Relaxed structures from a DFT study of CHF3 adsorbed on bare Ir(111)

They can include metastable forms and reference structures, such as a clean host or a free molecule. Learned potentials proposed many of the starting structures, and made any amorphous part.

A slab (CF3HIr64), relaxed in r2SCAN+rVV10 with the first 32 atoms held:
69
Lattice="10.8437 0 0 -5.4218 9.3909 0 0 0 24" pbc="T T F"
Ir 0 1.565 5
Ir 2.711 1.565 5
Ir 5.422 1.565 5
Ir 8.133 1.565 5
Ir -1.355 3.913 5
Ir 1.355 3.913 5
Ir 4.066 3.913 5
Ir 6.777 3.913 5
Ir -2.711 6.261 5
Ir 0 6.261 5
Ir 2.711 6.261 5
Ir 5.422 6.261 5
Ir -4.066 8.608 5
Ir -1.355 8.608 5
Ir 1.355 8.608 5
Ir 4.066 8.608 5
Ir 1.355 0.783 7.213
Ir 4.066 0.783 7.213
Ir 6.777 0.783 7.213
Ir 9.488 0.783 7.213
Ir 0 3.13 7.213
Ir 2.711 3.13 7.213
Ir 5.422 3.13 7.213
Ir 8.133 3.13 7.213
Ir -1.355 5.478 7.213
Ir 1.355 5.478 7.213
Ir 4.066 5.478 7.213
Ir 6.777 5.478 7.213
Ir -2.711 7.826 7.213
Ir 0 7.826 7.213
Ir 2.711 7.826 7.213
Ir 5.422 7.826 7.213
Ir -1.351 2.345 9.393
Ir 1.361 2.344 9.394
Ir 4.072 2.345 9.393
Ir 6.783 2.345 9.393
Ir -2.705 4.692 9.392
Ir 0.005 4.693 9.393
Ir 2.717 4.692 9.393
Ir 5.428 4.692 9.392
Ir -4.061 7.04 9.393
Ir -1.35 7.039 9.391
Ir 1.361 7.04 9.393
Ir 4.072 7.04 9.393
Ir -5.416 9.388 9.394
Ir -2.706 9.388 9.394
Ir 0.006 9.388 9.391
Ir 2.716 9.388 9.393
Ir 0.004 1.563 11.564
Ir 2.716 1.565 11.565
Ir 5.428 1.562 11.565
Ir 8.138 1.562 11.564
Ir -1.35 3.91 11.564
Ir 1.361 3.911 11.564
Ir 4.072 3.911 11.564
Ir 6.782 3.91 11.564
Ir -2.705 6.257 11.565
Ir 0.005 6.258 11.565
Ir 2.716 6.258 11.565
Ir 5.427 6.257 11.564
Ir -4.063 8.604 11.565
Ir -1.347 8.604 11.562
Ir 1.36 8.606 11.565
Ir 4.071 8.605 11.564
H -1.846 8.908 14.459
F 2.674 1.289 14.726
F -3.831 8.796 14.729
C -2.656 9.374 15.027
F -2.453 9.26 16.34

A slab (CF3HIr64), relaxed in r2SCAN+rVV10 with the first 32 atoms held:
69
Lattice="10.8437 0 0 -5.4218 9.3909 0 0 0 24" pbc="T T F"
Ir 0 1.565 5
Ir 2.711 1.565 5
Ir 5.422 1.565 5
Ir 8.133 1.565 5
Ir -1.355 3.913 5
Ir 1.355 3.913 5
Ir 4.066 3.913 5
Ir 6.777 3.913 5
Ir -2.711 6.261 5
Ir 0 6.261 5
Ir 2.711 6.261 5
Ir 5.422 6.261 5
Ir -4.066 8.608 5
Ir -1.355 8.608 5
Ir 1.355 8.608 5
Ir 4.066 8.608 5
Ir 1.355 0.783 7.213
Ir 4.066 0.783 7.213
Ir 6.777 0.783 7.213
Ir 9.488 0.783 7.213
Ir 0 3.13 7.213
Ir 2.711 3.13 7.213
Ir 5.422 3.13 7.213
Ir 8.133 3.13 7.213
Ir -1.355 5.478 7.213
Ir 1.355 5.478 7.213
Ir 4.066 5.478 7.213
Ir 6.777 5.478 7.213
Ir -2.711 7.826 7.213
Ir 0 7.826 7.213
Ir 2.711 7.826 7.213
Ir 5.422 7.826 7.213
Ir -1.35 2.344 9.393
Ir 1.361 2.344 9.392
Ir 4.072 2.345 9.393
Ir 6.783 2.345 9.393
Ir -2.705 4.692 9.393
Ir 0.005 4.692 9.394
Ir 2.717 4.693 9.391
Ir 5.427 4.692 9.393
Ir -4.062 7.04 9.392
Ir -1.35 7.04 9.393
Ir 1.361 7.04 9.393
Ir 4.072 7.04 9.392
Ir -5.416 9.388 9.393
Ir -2.706 9.388 9.393
Ir 0.006 9.388 9.393
Ir 2.717 9.388 9.392
Ir 0.006 1.562 11.565
Ir 2.716 1.562 11.565
Ir 5.427 1.562 11.565
Ir 8.137 1.562 11.564
Ir -1.352 3.909 11.565
Ir 1.364 3.908 11.563
Ir 4.071 3.91 11.565
Ir 6.782 3.91 11.564
Ir -2.707 6.258 11.564
Ir 0.005 6.26 11.565
Ir 2.717 6.257 11.565
Ir 5.427 6.258 11.564
Ir -4.061 8.605 11.564
Ir -1.35 8.606 11.564
Ir 1.361 8.606 11.564
Ir 4.072 8.605 11.564
H 0.847 4.224 14.467
F -1.137 4.097 14.732
F -0.069 5.99 14.724
C 0.032 4.686 15.031
F 0.231 4.579 16.345

A slab (CF3HIr64), relaxed in r2SCAN+rVV10 with the first 32 atoms held:
69
Lattice="10.8437 0 0 -5.4218 9.3909 0 0 0 24" pbc="T T F"
Ir 0 1.565 5
Ir 2.711 1.565 5
Ir 5.422 1.565 5
Ir 8.133 1.565 5
Ir -1.355 3.913 5
Ir 1.355 3.913 5
Ir 4.066 3.913 5
Ir 6.777 3.913 5
Ir -2.711 6.261 5
Ir 0 6.261 5
Ir 2.711 6.261 5
Ir 5.422 6.261 5
Ir -4.066 8.608 5
Ir -1.355 8.608 5
Ir 1.355 8.608 5
Ir 4.066 8.608 5
Ir 1.355 0.783 7.213
Ir 4.066 0.783 7.213
Ir 6.777 0.783 7.213
Ir 9.488 0.783 7.213
Ir 0 3.13 7.213
Ir 2.711 3.13 7.213
Ir 5.422 3.13 7.213
Ir 8.133 3.13 7.213
Ir -1.355 5.478 7.213
Ir 1.355 5.478 7.213
Ir 4.066 5.478 7.213
Ir 6.777 5.478 7.213
Ir -2.711 7.826 7.213
Ir 0 7.826 7.213
Ir 2.711 7.826 7.213
Ir 5.422 7.826 7.213
Ir -1.35 2.344 9.393
Ir 1.361 2.345 9.394
Ir 4.072 2.344 9.393
Ir 6.783 2.344 9.393
Ir -2.705 4.692 9.394
Ir 0.005 4.692 9.393
Ir 2.717 4.692 9.392
Ir 5.427 4.692 9.393
Ir -4.061 7.04 9.393
Ir -1.35 7.04 9.393
Ir 1.362 7.041 9.39
Ir 4.071 7.04 9.393
Ir -5.417 9.388 9.393
Ir -2.705 9.388 9.393
Ir 0.006 9.388 9.393
Ir 2.716 9.387 9.393
Ir 0.005 1.562 11.564
Ir 2.716 1.562 11.565
Ir 5.427 1.562 11.565
Ir 8.138 1.562 11.564
Ir -1.349 3.908 11.565
Ir 1.362 3.91 11.565
Ir 4.072 3.91 11.564
Ir 6.781 3.909 11.563
Ir -2.707 6.259 11.565
Ir 0.007 6.259 11.563
Ir 2.716 6.258 11.565
Ir 5.427 6.257 11.564
Ir -4.061 8.606 11.564
Ir -1.35 8.606 11.565
Ir 1.361 8.605 11.565
Ir 4.072 8.605 11.564
H -0.505 5.942 14.464
F -1.412 4.171 14.728
F -2.49 6.058 14.735
C -1.316 5.476 15.032
F -1.113 5.588 16.345

A slab (CF3HIr64), relaxed in rev-vdW-DF2 with the first 32 atoms held:
69
Lattice="10.9141 0 0 -5.4571 9.4519 0 0 0 24.156" pbc="T T F"
Ir 0 1.575 5.033
Ir 2.729 1.575 5.033
Ir 5.457 1.575 5.033
Ir 8.186 1.575 5.033
Ir -1.364 3.938 5.033
Ir 1.364 3.938 5.033
Ir 4.092 3.938 5.033
Ir 6.821 3.938 5.033
Ir -2.729 6.302 5.033
Ir 0 6.302 5.033
Ir 2.729 6.302 5.033
Ir 5.457 6.302 5.033
Ir -4.092 8.664 5.033
Ir -1.364 8.664 5.033
Ir 1.364 8.664 5.033
Ir 4.092 8.664 5.033
Ir 1.364 0.788 7.26
Ir 4.092 0.788 7.26
Ir 6.821 0.788 7.26
Ir 9.55 0.788 7.26
Ir 0 3.15 7.26
Ir 2.729 3.15 7.26
Ir 5.457 3.15 7.26
Ir 8.186 3.15 7.26
Ir -1.364 5.514 7.26
Ir 1.364 5.514 7.26
Ir 4.092 5.514 7.26
Ir 6.821 5.514 7.26
Ir -2.729 7.877 7.26
Ir 0 7.877 7.26
Ir 2.729 7.877 7.26
Ir 5.457 7.877 7.26
Ir -1.36 2.36 9.454
Ir 1.369 2.36 9.454
Ir 4.098 2.36 9.454
Ir 6.826 2.36 9.454
Ir -2.724 4.723 9.453
Ir 0.005 4.723 9.454
Ir 2.733 4.724 9.454
Ir 5.462 4.723 9.454
Ir -4.088 7.086 9.454
Ir -1.36 7.086 9.454
Ir 1.369 7.086 9.453
Ir 4.098 7.086 9.453
Ir -5.453 9.449 9.454
Ir -2.724 9.45 9.454
Ir 0.004 9.449 9.453
Ir 2.734 9.45 9.452
Ir 0.004 1.573 11.64
Ir 2.732 1.574 11.64
Ir 5.461 1.574 11.64
Ir 8.189 1.573 11.64
Ir -1.361 3.936 11.64
Ir 1.368 3.936 11.64
Ir 4.096 3.936 11.64
Ir 6.825 3.936 11.64
Ir -2.725 6.299 11.639
Ir 0.004 6.298 11.639
Ir 2.733 6.299 11.64
Ir 5.461 6.299 11.64
Ir -4.089 8.662 11.64
Ir -1.361 8.663 11.639
Ir 1.369 8.663 11.639
Ir 4.096 8.662 11.64
H 0.892 8.375 14.641
F 0.013 6.606 15.063
F -1.079 8.505 15.064
C 0.124 7.933 15.297
F 0.437 8.113 16.594

A slab (CF3HIr64), relaxed in vdW-DF2 with the first 32 atoms held:
69
Lattice="11.2731 0 0 -5.6365 9.7628 0 0 0 24.9504" pbc="T T F"
Ir 0 1.627 5.198
Ir 2.818 1.627 5.198
Ir 5.637 1.627 5.198
Ir 8.455 1.627 5.198
Ir -1.409 4.068 5.198
Ir 1.409 4.068 5.198
Ir 4.227 4.068 5.198
Ir 7.045 4.068 5.198
Ir -2.818 6.509 5.198
Ir 0 6.509 5.198
Ir 2.818 6.509 5.198
Ir 5.637 6.509 5.198
Ir -4.227 8.949 5.198
Ir -1.409 8.949 5.198
Ir 1.409 8.949 5.198
Ir 4.227 8.949 5.198
Ir 1.409 0.814 7.499
Ir 4.227 0.814 7.499
Ir 7.045 0.814 7.499
Ir 9.864 0.814 7.499
Ir 0 3.254 7.499
Ir 2.818 3.254 7.499
Ir 5.637 3.254 7.499
Ir 8.455 3.254 7.499
Ir -1.409 5.695 7.499
Ir 1.409 5.695 7.499
Ir 4.227 5.695 7.499
Ir 7.045 5.695 7.499
Ir -2.818 8.136 7.499
Ir 0 8.136 7.499
Ir 2.818 8.136 7.499
Ir 5.637 8.136 7.499
Ir 0.001 -0.001 9.76
Ir 2.819 -0.001 9.76
Ir 5.638 -0.001 9.76
Ir 8.457 0 9.758
Ir -1.408 2.439 9.76
Ir 1.411 2.44 9.76
Ir 4.229 2.44 9.761
Ir 7.047 2.44 9.76
Ir -2.817 4.88 9.76
Ir 0.001 4.88 9.76
Ir 2.82 4.881 9.761
Ir 5.638 4.88 9.76
Ir -4.226 7.321 9.76
Ir -1.407 7.321 9.76
Ir 1.411 7.321 9.76
Ir 4.229 7.321 9.76
Ir 0.002 1.626 12.022
Ir 2.821 1.626 12.022
Ir 5.639 1.626 12.023
Ir 8.457 1.625 12.023
Ir -1.407 4.067 12.022
Ir 1.411 4.066 12.022
Ir 4.23 4.067 12.022
Ir 7.048 4.067 12.022
Ir -2.817 6.507 12.021
Ir 0.003 6.506 12.021
Ir 2.821 6.508 12.023
Ir 5.639 6.508 12.022
Ir -4.225 8.947 12.022
Ir -1.408 8.949 12.021
Ir 1.413 8.949 12.021
Ir 4.229 8.948 12.023
H 0.879 8.633 15.219
F -0.014 6.838 15.511
F -1.122 8.76 15.51
C 0.081 8.174 15.801
F 0.313 8.308 17.137
